Relaxed structures from a DFT study of Si on C's site near the interface of SiO2 on the polar faces of 4H-SiC

They can include metastable forms and reference structures, such as a clean host or a free molecule. Learned potentials proposed many of the starting structures, and made any amorphous part.

A periodic cell (C181H16O126Si241, charge +1, net moment 1 μB), relaxed in HSE06:
564
Lattice="10.6704 11.089 0 -11.524 11.089 0 -0.8096 0.6209 25.9901" pbc="T T T"
C 4.058 4.632 0.506
C 3.631 15.729 0.498
C -7.932 7.627 0.633
C 3.166 7.621 0.62
C 4.504 12.725 0.639
C 0.966 5.299 0.726
C -4.945 6.865 0.706
C 6.159 6.857 0.695
C -2.829 9.031 0.705
C 8.276 9.025 0.698
C 2.312 10.56 0.75
C -3.565 12.135 0.737
C 7.535 12.134 0.727
C -6.592 12.722 0.654
C 0.541 16.39 0.727
C 1.884 2.381 0.768
C -1.086 3.051 0.797
C -1.917 6.067 0.808
C 0.172 8.286 0.795
C -5.796 9.818 0.789
C 5.303 9.815 0.772
C -8.782 10.562 0.768
C -0.682 11.2 0.762
C 10.422 11.202 0.773
C 1.455 13.472 0.754
C -1.513 14.14 0.796
C -4.493 14.977 0.783
C 6.605 14.985 0.773
C -2.34 17.155 0.81
C -0.245 19.378 0.811
Si 2.749 5.849 1.167
Si -7.899 13.986 1.236
Si 3.198 13.995 1.215
Si 2.322 16.944 1.17
Si -3.248 7.322 1.35
Si -6.225 8.087 1.335
Si 4.878 8.079 1.312
Si 1.884 8.814 1.321
Si -4.067 10.327 1.274
Si 7.037 10.322 1.254
Si 4.03 11.043 1.344
Si 6.169 13.271 1.333
Si -5.789 16.216 1.291
Si 5.306 16.221 1.291
Si -3.671 18.408 1.346
Si 1.467 19.909 1.349
Si 0.604 3.578 1.39
Si -2.363 4.32 1.392
Si -0.231 6.583 1.435
Si -1.122 9.499 1.373
Si -7.066 11.044 1.367
Si 1.021 11.75 1.361
Si -10.068 11.751 1.387
Si -4.931 13.263 1.355
Si 0.177 14.669 1.386
Si -2.789 15.407 1.394
Si -0.654 17.674 1.44
Si -1.544 20.587 1.379
Si -1.896 12.453 1.5
Si 9.203 12.453 1.5
C 2.748 5.84 3.122
C 3.191 14.003 3.137
C 2.321 16.937 3.125
C -3.225 7.32 3.235
C -6.222 8.074 3.22
C 4.883 8.059 3.192
C 1.89 8.798 3.206
C -4.066 10.312 3.194
C 7.041 10.305 3.17
C -7.065 11.037 3.246
C 4.03 11.036 3.231
C 1.025 11.756 3.237
C -4.933 13.239 3.24
C 6.167 13.252 3.217
C -7.907 13.986 3.165
C -5.797 16.196 3.194
C 5.298 16.203 3.194
C -3.65 18.406 3.232
C 1.477 19.896 3.236
C 0.616 3.608 3.268
C -2.365 4.358 3.265
C -0.226 6.57 3.29
C -1.103 9.521 3.257
C -10.059 11.758 3.266
C -1.927 12.477 3.335
C 9.171 12.477 3.336
C 0.19 14.699 3.265
C -2.79 15.445 3.266
C -0.65 17.661 3.293
C -1.526 20.609 3.261
Si 2.339 4.124 3.82
Si 4.447 6.334 3.814
Si 1.493 7.067 3.84
Si -4.509 8.573 3.834
Si 6.59 8.569 3.821
Si 3.597 9.274 3.803
Si 5.767 11.525 3.805
Si 2.732 12.293 3.794
Si -6.218 14.473 3.841
Si 4.879 14.479 3.829
Si 1.91 15.223 3.815
Si 4.018 17.433 3.821
Si 1.068 18.165 3.85
Si 0.207 1.895 3.923
Si -0.655 4.843 3.889
Si -3.663 5.596 3.852
Si -1.52 7.804 3.884
Si -7.493 9.309 3.866
Si 0.614 10.026 3.861
Si 8.726 10.749 3.894
Si -2.376 10.75 3.896
Si -5.356 11.517 3.861
Si -8.342 12.268 3.857
Si -0.224 12.987 3.913
Si -3.231 13.722 3.889
Si 7.869 13.724 3.885
Si -1.082 15.934 3.892
Si -4.089 16.682 3.852
Si -1.945 18.893 3.887
Si 0.19 21.116 3.88
C 2.341 4.124 5.733
C -3.658 5.598 5.745
C 4.453 6.335 5.723
C 1.49 7.069 5.741
C -4.508 8.566 5.735
C 6.587 8.563 5.729
C 3.595 9.256 5.683
C 5.778 11.516 5.689
C 2.719 12.302 5.68
C -6.215 14.464 5.741
C 4.882 14.474 5.738
C 1.913 15.225 5.731
C -4.084 16.683 5.745
C 4.024 17.436 5.727
C 1.063 18.169 5.745
C 0.195 1.897 5.798
C -0.657 4.848 5.768
C -1.514 7.808 5.769
C -7.491 9.306 5.76
C 0.62 10.031 5.765
C -2.375 10.755 5.779
C 8.722 10.752 5.778
C -5.356 11.504 5.754
C -8.343 12.262 5.76
C -0.233 12.99 5.792
C -3.233 13.722 5.77
C 7.865 13.723 5.77
C -1.083 15.94 5.771
C -1.942 18.896 5.77
C 0.193 21.121 5.774
Si 4.016 11.025 6.074
Si 0.638 3.627 6.379
Si -2.371 4.364 6.368
Si 2.762 5.84 6.378
Si -0.22 6.575 6.362
Si -3.235 7.329 6.359
Si -6.214 8.071 6.369
Si 4.889 8.054 6.357
Si -9.19 8.803 6.388
Si 1.901 8.793 6.361
Si -1.091 9.532 6.391
Si -4.085 10.277 6.394
Si 7.016 10.27 6.386
Si -7.063 11.027 6.389
Si -10.045 11.758 6.403
Si 1.046 11.761 6.377
Si -1.953 12.487 6.379
Si 9.147 12.483 6.386
Si -4.942 13.223 6.375
Si 6.153 13.234 6.367
Si -7.914 13.979 6.385
Si 3.183 13.998 6.375
Si 0.212 14.722 6.378
Si -2.798 15.449 6.371
Si -5.794 16.189 6.356
Si 5.3 16.207 6.358
Si 2.332 16.946 6.38
Si -0.643 17.669 6.369
Si -3.659 18.412 6.36
Si -1.51 20.619 6.396
C -2.355 4.368 8.248
C -5.371 5.126 8.245
C -0.215 6.571 8.241
C -3.233 7.337 8.236
Si 4.08 11.041 8.246
C -5.791 16.165 8.24
C -0.637 17.675 8.246
C -3.656 18.413 8.239
C 0.644 3.627 8.258
C 2.759 5.835 8.281
C 4.909 7.979 8.265
C -6.209 8.072 8.265
C -9.187 8.81 8.278
C 1.892 8.763 8.271
C -1.085 9.538 8.282
C -4.083 10.28 8.286
C 7.067 10.264 8.29
C -7.063 11.024 8.286
C -10.046 11.764 8.293
C 1.015 11.785 8.286
C -1.964 12.49 8.253
C 9.145 12.479 8.261
C -4.946 13.207 8.258
C 6.181 13.249 8.263
C -7.913 13.971 8.284
C 3.16 14.061 8.289
C 0.215 14.725 8.26
C -2.793 15.444 8.25
C 2.322 16.969 8.278
C -1.491 20.623 8.281
Si -4.083 3.893 8.84
Si -1.936 6.118 8.827
Si -4.527 14.928 8.837
Si -2.354 17.199 8.826
Si -1.055 3.105 8.852
Si 1.054 5.339 8.913
Si -4.932 6.844 8.89
Si 3.199 7.544 8.933
Si -7.909 7.589 8.918
Si 0.166 8.273 8.906
Si -2.807 9.047 8.904
Si -5.79 9.789 8.923
Si -8.766 10.531 8.917
Si -11.758 11.268 8.911
Si -0.711 11.278 8.913
Si -3.661 12.005 8.918
Si 7.449 12.007 8.937
Si -6.644 12.74 8.941
Si -9.614 13.49 8.925
Si 1.478 13.517 8.943
Si -1.486 14.201 8.851
Si -7.488 15.686 8.919
Si 3.59 15.762 8.922
Si 0.625 16.447 8.913
Si -5.341 17.859 8.891
Si -0.215 19.391 8.903
Si -3.183 20.119 8.908
Si 5.477 9.58 9.037
Si 2.057 10.448 9.025
Si 4.485 13.009 9.076
C -1.043 3.093 10.712
C -1.931 6.123 10.673
C -1.468 14.183 10.711
C -4.537 14.931 10.687
C 6.56 14.945 10.691
C -2.357 17.209 10.673
C 1.054 5.342 10.821
C -4.928 6.837 10.786
C -7.901 7.577 10.823
C 3.201 7.566 10.837
C 0.196 8.293 10.792
C -2.798 9.048 10.797
C -5.786 9.788 10.825
C -8.768 10.529 10.804
C -11.764 11.276 10.802
C -0.67 11.28 10.801
C -3.645 12.012 10.826
C 7.447 12.012 10.846
C -9.615 13.5 10.83
C 1.487 13.507 10.847
C -7.483 15.695 10.825
C 3.61 15.715 10.831
C 0.628 16.436 10.822
C -5.351 17.906 10.791
C -0.227 19.386 10.792
C -3.218 20.131 10.804
C 5.343 9.748 10.901
C 2.3 10.518 10.852
C -6.643 12.74 10.869
C 4.461 12.792 10.954
Si -2.358 4.357 11.1
Si -2.791 15.444 11.096
Si -5.323 5.103 11.397
Si -0.256 6.555 11.403
Si -3.213 7.302 11.391
Si -9.197 8.806 11.423
Si -1.085 9.544 11.401
Si -4.077 10.282 11.443
Si -10.05 11.767 11.411
Si 1.028 11.788 11.442
Si -5.749 16.171 11.397
Si -0.682 17.654 11.401
Si -3.635 18.383 11.396
Si -1.5 20.632 11.403
Si -1.505 1.427 11.465
Si 0.606 3.62 11.461
Si 2.767 5.835 11.463
Si 4.912 8.032 11.512
Si -6.194 8.067 11.468
Si 1.894 8.773 11.455
Si 7.047 10.276 11.482
Si -7.074 11 11.483
Si 4.038 11.003 11.491
Si -1.942 12.522 11.463
Si -4.919 13.252 11.455
Si 6.201 13.274 11.5
Si -7.922 13.988 11.505
Si 0.173 14.721 11.468
Si 2.336 16.948 11.463
Si 3.165 14.025 11.554
C -2.355 4.337 12.823
C -2.784 15.428 12.818
C -5.276 5.085 13.275
C -0.282 6.532 13.299
C -3.193 7.27 13.282
C -9.217 8.8 13.294
C 1.878 8.79 13.316
C -1.078 9.559 13.265
C -4.075 10.281 13.328
C -10.045 11.769 13.265
C 1.047 11.773 13.285
C -5.705 16.166 13.274
C -0.71 17.622 13.299
C -3.62 18.357 13.29
C -1.503 20.648 13.27
C -1.508 1.454 13.44
C 0.567 3.627 13.411
C 2.787 5.855 13.364
C 4.923 8.044 13.437
C -6.175 8.058 13.406
C 7.032 10.281 13.358
C -7.075 10.981 13.404
C 4.021 10.981 13.409
C -1.94 12.543 13.435
C -4.901 13.265 13.384
C 6.207 13.274 13.417
C 0.135 14.72 13.417
C 2.357 16.955 13.365
C -7.94 14.009 13.464
C 3.15 14.026 13.497
Si -0.898 4.794 13.849
Si -3.454 5.439 13.797
Si -1.5 7.815 13.848
Si -1.332 15.886 13.849
Si -3.885 16.524 13.797
Si -2.729 2.886 13.896
Si -6.541 6.304 13.928
Si 4.557 6.286 13.94
Si 1.421 7.061 13.91
Si -10.474 10.049 13.888
Si 0.615 10.047 13.897
Si -2.369 10.776 13.933
Si -3.169 13.972 13.878
Si 0.994 18.168 13.9
Si -1.924 18.904 13.852
Si 0.231 1.875 13.998
Si 2.248 4.192 14.048
Si -4.431 8.527 13.961
Si 6.672 8.522 13.982
Si -7.54 9.217 14.037
Si 8.742 10.777 13.95
Si -5.354 11.518 13.97
Si 5.749 11.52 13.986
Si -8.36 12.235 13.965
Si 2.735 12.241 13.979
Si -0.206 12.97 14.01
Si -6.174 14.499 13.967
Si 4.927 14.514 13.984
Si 3.558 9.211 14.054
Si 1.811 15.299 14.062
C -2.366 4.417 15.14
C -2.805 15.496 15.135
H 0.83 18.243 15.346
H 1.256 7.127 15.357
O -1.555 7.946 15.475
O -10.424 10.218 15.53
O 0.662 10.217 15.537
O -1.976 19.031 15.48
O 4.794 6.147 15.563
O -6.305 6.169 15.554
O -4.102 8.56 15.589
O 7.005 8.557 15.606
O -2.36 10.511 15.56
O 8.752 10.51 15.576
O -5.461 11.532 15.585
O 5.619 11.524 15.597
O -8.569 12.116 15.593
O 2.525 12.109 15.604
O -6.01 14.709 15.595
O 5.093 14.733 15.608
O 0.434 1.662 15.654
O 1.99 4.484 15.66
O -7.773 8.939 15.65
O 3.321 8.941 15.666
O 0.002 12.752 15.665
O 1.541 15.59 15.669
Si -2.608 9.002 16.129
Si -3.023 20.089 16.14
H -2.38 4.462 16.225
Si -9.993 11.635 16.224
Si 1.098 11.633 16.232
H -2.823 15.536 16.22
Si -6.341 15.987 16.531
Si 4.751 16.017 16.533
H -0.696 1.783 17.095
Si 2.397 5.13 17.1
O 2.445 6.745 17.091
Si 3.072 8.243 17.127
Si -8.026 8.252 17.115
H -1.124 12.866 17.105
Si 1.959 16.235 17.105
O 2.006 17.848 17.092
Si -5.308 11.84 17.15
Si 5.789 11.838 17.16
O -4.074 12.863 17.324
O 7.023 12.861 17.32
O -7.651 15.646 17.407
O 3.438 15.667 17.403
O -4.842 5.293 17.67
O -2.348 8.943 17.694
O -6.638 12.557 17.746
O -5.259 16.354 17.663
O -2.763 20.03 17.705
O -6.569 8.19 17.794
O 4.529 8.189 17.805
O -9.877 11.497 17.822
O 1.221 11.49 17.829
O 4.458 12.553 17.755
O -1.082 1.557 17.95
O -5.038 10.408 17.866
O 6.065 10.406 17.874
O -1.511 12.634 17.957
O -9.021 9.106 18.061
O 2.071 9.091 18.072
O 1.5 4.586 18.328
O 1.069 15.685 18.335
Si -2.922 13.245 18.39
Si 8.175 13.25 18.385
O -2.398 3.783 18.507
O -2.815 14.867 18.512
Si -5.529 9.072 18.643
O -2.16 6.48 18.709
Si 5.573 9.071 18.651
O -2.584 17.565 18.714
Si -2.716 7.986 18.938
Si -9.626 10.323 18.94
Si 1.471 10.316 18.947
Si -3.137 19.072 18.946
O -4.325 8.075 19.045
O -4.747 19.161 19.048
Si -6.979 13.305 19.147
Si 4.117 13.31 19.151
Si -5.23 5.043 19.265
O -8.541 13.691 19.275
O 2.557 13.7 19.273
Si -5.653 16.122 19.26
O -6.054 14.573 19.428
O 5.046 14.579 19.419
Si -2.411 5.074 19.487
Si -2.835 16.159 19.49
Si 1.879 3.707 19.651
H -6.279 5.938 19.744
O 0.06 10.02 19.66
Si 1.452 14.802 19.654
H -6.7 17.026 19.727
O -0.366 21.106 19.653
O -3.36 12.548 19.782
O 7.742 12.551 19.777
O -6.247 9.555 19.991
O 4.858 9.559 19.997
O -3.883 5.23 20.142
O -4.308 16.313 20.14
O 0.525 3.004 20.189
O -8.596 10.659 20.164
O 2.505 10.655 20.166
O 0.1 14.095 20.192
O -2.055 8.592 20.265
O -6.572 12.248 20.287
O 4.52 12.256 20.295
O -2.479 19.677 20.274
O -1.314 4.85 20.642
O -1.741 15.939 20.648
Si -7.048 10.764 20.673
Si 4.052 10.767 20.677
Si -1.014 9.688 20.818
Si -1.436 20.778 20.817
O 2.433 4.654 20.872
O 2.006 15.748 20.876
Si -0.517 3.597 21.29
O -1.858 10.975 21.312
O 9.245 10.978 21.307
Si -2.856 12.252 21.28
Si 8.245 12.253 21.276
Si -0.943 14.685 21.293
O -1.56 2.46 21.734
O -1.986 13.547 21.733
O 1.052 6.694 21.756
O 0.624 17.789 21.761
O -0.243 9.012 22.072
O -0.664 20.108 22.073
Si 1.653 5.244 22.17
O -6.583 10.679 22.223
O 4.516 10.681 22.227
O -4.178 12.025 22.208
O 6.923 12.023 22.203
Si 1.224 16.338 22.173
O 0.412 4.216 22.485
O -0.015 15.307 22.488
Si 0.193 7.63 22.757
Si -0.232 18.727 22.762
Si -5.477 11.528 23.064
Si 5.626 11.53 23.062
O -1.125 6.789 23.217
O -1.552 17.884 23.22
O 2.532 5.496 23.506
O 2.104 16.594 23.506
O -6.302 12.658 23.841
O 4.803 12.664 23.836
O 1.146 7.912 24.041
O 0.718 19.011 24.049
O -2.267 4.462 24.121
O -2.696 15.554 24.124
O -7.407 14.788 24.236
O 3.685 14.793 24.228
O -1.332 2.035 24.335
O -6.02 5.997 24.317
O -7.167 8.185 24.282
O -4.424 8.249 24.296
O 3.936 8.186 24.274
O -8.716 10.119 24.349
O 2.373 10.113 24.333
O -2.392 10.377 24.347
O -4.938 10.654 24.299
O 6.168 10.656 24.297
O -11.098 11.247 24.349
O -0.007 11.254 24.337
O -1.773 13.124 24.329
O -6.45 17.081 24.313
O -4.848 19.337 24.284
O -2.811 21.469 24.348
O -8.9 12.674 24.381
O 2.201 12.669 24.363
Si -1.508 5.876 24.485
Si -1.934 16.968 24.486
Si -7.846 16.262 24.606
Si 3.252 16.269 24.603
Si 3.651 13.295 24.743
Si -5.783 7.518 24.828
Si 5.32 7.513 24.818
Si -8.661 8.565 24.773
Si 2.438 8.559 24.76
Si -3.788 9.676 24.84
Si 7.317 9.672 24.833
Si -7.446 13.292 24.758
Si -9.599 11.324 24.916
Si 1.495 11.322 24.896
Si -1.473 11.63 24.89
Si 9.633 11.63 24.899
Si -2.296 3.123 25.061
Si -2.731 14.213 25.061
O -0.103 5.663 25.308
O 7.026 13.232 25.346
O -0.528 16.755 25.308
O -2.545 6.763 25.368
O -4.079 13.233 25.354
O -2.969 17.855 25.37
H 0.557 14.109 25.65
H 0.992 3.01 25.664
H -4.84 4.518 25.669
H -0.672 8.857 25.692
H 4.462 10.448 25.67
H -6.636 10.45 25.686
H -5.272 15.584 25.679
H -1.072 19.953 25.707
